Relaxed structures from a DFT study of an α-In2Se3-type monolayer of Ga2Se3; at +1% biaxial strain

They can include metastable forms, forms that only their symmetry keeps from distorting, and reference structures, such as a clean host or a free molecule. Many lattices were held, and may come from another functional.

A free-standing sheet (2 Ga and 3 Se atoms), relaxed in r2SCAN+rVV10:
5
Lattice="3.3029 -1.9069 0 3.3029 1.9069 0 0 0 21" pbc="T T F"
Se 5.285 0 7.535
Ga 0.881 0 8.729
Se 3.083 0 10.5
Ga 5.285 0 12.271
Se 0.881 0 13.465

A free-standing sheet (2 Ga and 3 Se atoms), relaxed in r2SCAN+rVV10:
5
Lattice="3.3029 -1.9069 0 3.3029 1.9069 0 0 0 21" pbc="T T F"
Se 2.642 0 7.374
Ga 4.844 0 8.488
Se 4.844 0 10.813
Ga 2.642 0 12.407
Se 0.44 0 13.625

A free-standing sheet (2 Ga and 3 Se atoms), relaxed in r2SCAN+rVV10:
5
Lattice="3.3029 -1.9069 0 3.3029 1.9069 0 0 0 21" pbc="T T F"
Se 2.613 -1.203 7.293
Ga 1.474 0.718 8.426
Se 2.478 0.349 10.5
Ga 4.959 -0.873 12.574
Se 3.889 1.008 13.707

A free-standing sheet (2 Ga and 3 Se atoms), relaxed in r2SCAN+rVV10 while held at one point of the path of reversal:
5
Lattice="3.3029 -1.9069 0 3.3029 1.9069 0 0 0 21" pbc="T T F"
Se 2.613 -1.22 7.299
Ga 1.473 0.693 8.432
Se 2.509 0.407 10.506
Ga 4.942 -0.883 12.579
Se 3.877 1.003 13.71

A free-standing sheet (2 Ga and 3 Se atoms), relaxed in r2SCAN:
5
Lattice="3.3178 -1.9155 0 3.3178 1.9155 0 0 0 21" pbc="T T F"
Se 5.309 0 7.535
Ga 0.885 0 8.723
Se 3.097 0 10.5
Ga 5.309 0 12.277
Se 0.885 0 13.465

A free-standing sheet (2 Ga and 3 Se atoms), relaxed in r2SCAN:
5
Lattice="3.3178 -1.9155 0 3.3178 1.9155 0 0 0 21" pbc="T T F"
Se 6.607 0 7.334
Ga 2.183 0 8.443
Se 2.214 0 10.772
Ga 4.453 0 12.368
Se 0.026 0 13.583

A free-standing sheet (2 Ga and 3 Se atoms), relaxed in r2SCAN:
5
Lattice="3.3178 -1.9155 0 3.3178 1.9155 0 0 0 21" pbc="T T F"
Se 2.654 0 7.376
Ga 4.866 0 8.485
Se 4.866 0 10.813
Ga 2.654 0 12.41
Se 0.442 0 13.623

A free-standing sheet (2 Ga and 3 Se atoms), relaxed in r2SCAN:
5
Lattice="3.3178 -1.9155 0 3.3178 1.9155 0 0 0 21" pbc="T T F"
Se 2.646 -1.183 7.287
Ga 1.502 0.747 8.412
Se 2.471 0.361 10.5
Ga 4.97 -0.908 12.588
Se 3.896 0.982 13.713

A free-standing sheet (2 Ga and 3 Se atoms), relaxed in r2SCAN while held at one point of the path of reversal:
5
Lattice="3.3178 -1.9155 0 3.3178 1.9155 0 0 0 21" pbc="T T F"
Se 2.646 -1.201 7.291
Ga 1.5 0.722 8.418
Se 2.503 0.421 10.507
Ga 4.952 -0.918 12.593
Se 3.883 0.976 13.717

A free-standing sheet (2 Ga and 3 Se atoms), relaxed in PBEsol:
5
Lattice="3.2984 -1.9043 0 3.2984 1.9043 0 0 0 21" pbc="T T F"
Se 5.277 0 7.543
Ga 0.88 0 8.745
Se 3.078 0 10.5
Ga 5.277 0 12.255
Se 0.88 0 13.457

A free-standing sheet (2 Ga and 3 Se atoms), relaxed in PBEsol:
5
Lattice="3.2984 -1.9043 0 3.2984 1.9043 0 0 0 21" pbc="T T F"
Se 0.002 0 7.322
Ga 2.201 0 8.451
Se 2.199 0 10.786
Ga 4.396 0 12.356
Se 6.595 0 13.585

A free-standing sheet (2 Ga and 3 Se atoms), relaxed in PBEsol:
5
Lattice="3.2984 -1.9043 0 3.2984 1.9043 0 0 0 21" pbc="T T F"
Se 2.639 0 7.371
Ga 4.838 0 8.497
Se 4.838 0 10.832
Ga 2.639 0 12.402
Se 0.44 0 13.629

A free-standing sheet (2 Ga and 3 Se atoms), relaxed in PBEsol:
5
Lattice="3.2984 -1.9043 0 3.2984 1.9043 0 0 0 21" pbc="T T F"
Se 2.58 -1.228 7.308
Ga 1.441 0.689 8.452
Se 2.517 0.324 10.5
Ga 4.962 -0.831 12.548
Se 3.893 1.046 13.692

A free-standing sheet (2 Ga and 3 Se atoms), relaxed in PBEsol while held at one point of the path of reversal:
5
Lattice="3.2984 -1.9043 0 3.2984 1.9043 0 0 0 21" pbc="T T F"
Se 2.581 -1.245 7.312
Ga 1.441 0.663 8.458
Se 2.552 0.389 10.505
Ga 4.94 -0.844 12.553
Se 3.879 1.037 13.696

A free-standing sheet (2 Ga and 3 Se atoms), relaxed in LDA:
5
Lattice="3.2675 -1.8865 0 3.2675 1.8865 0 0 0 21" pbc="T T F"
Se 5.228 0 7.564
Ga 0.871 0 8.76
Se 3.05 0 10.5
Ga 5.228 0 12.24
Se 0.871 0 13.436

A free-standing sheet (2 Ga and 3 Se atoms), relaxed in LDA:
5
Lattice="3.2675 -1.8865 0 3.2675 1.8865 0 0 0 21" pbc="T T F"
Se 0.003 0 7.346
Ga 2.181 0 8.465
Se 2.178 0 10.783
Ga 4.354 0 12.341
Se 6.531 0 13.565

A free-standing sheet (2 Ga and 3 Se atoms), relaxed in LDA:
5
Lattice="3.2675 -1.8865 0 3.2675 1.8865 0 0 0 21" pbc="T T F"
Se 2.614 0 7.393
Ga 4.792 0 8.51
Se 4.792 0 10.828
Ga 2.614 0 12.387
Se 0.436 0 13.607

A free-standing sheet (2 Ga and 3 Se atoms), relaxed in LDA:
5
Lattice="3.2675 -1.8865 0 3.2675 1.8865 0 0 0 21" pbc="T T F"
Se 2.542 -1.234 7.337
Ga 1.415 0.664 8.473
Se 2.503 0.316 10.5
Ga 4.925 -0.803 12.527
Se 3.864 1.057 13.663

A free-standing sheet (2 Ga and 3 Se atoms), relaxed in LDA while held at one point of the path of reversal:
5
Lattice="3.2675 -1.8865 0 3.2675 1.8865 0 0 0 21" pbc="T T F"
Se 2.539 -1.257 7.343
Ga 1.41 0.632 8.481
Se 2.538 0.377 10.505
Ga 4.908 -0.809 12.531
Se 3.854 1.056 13.665
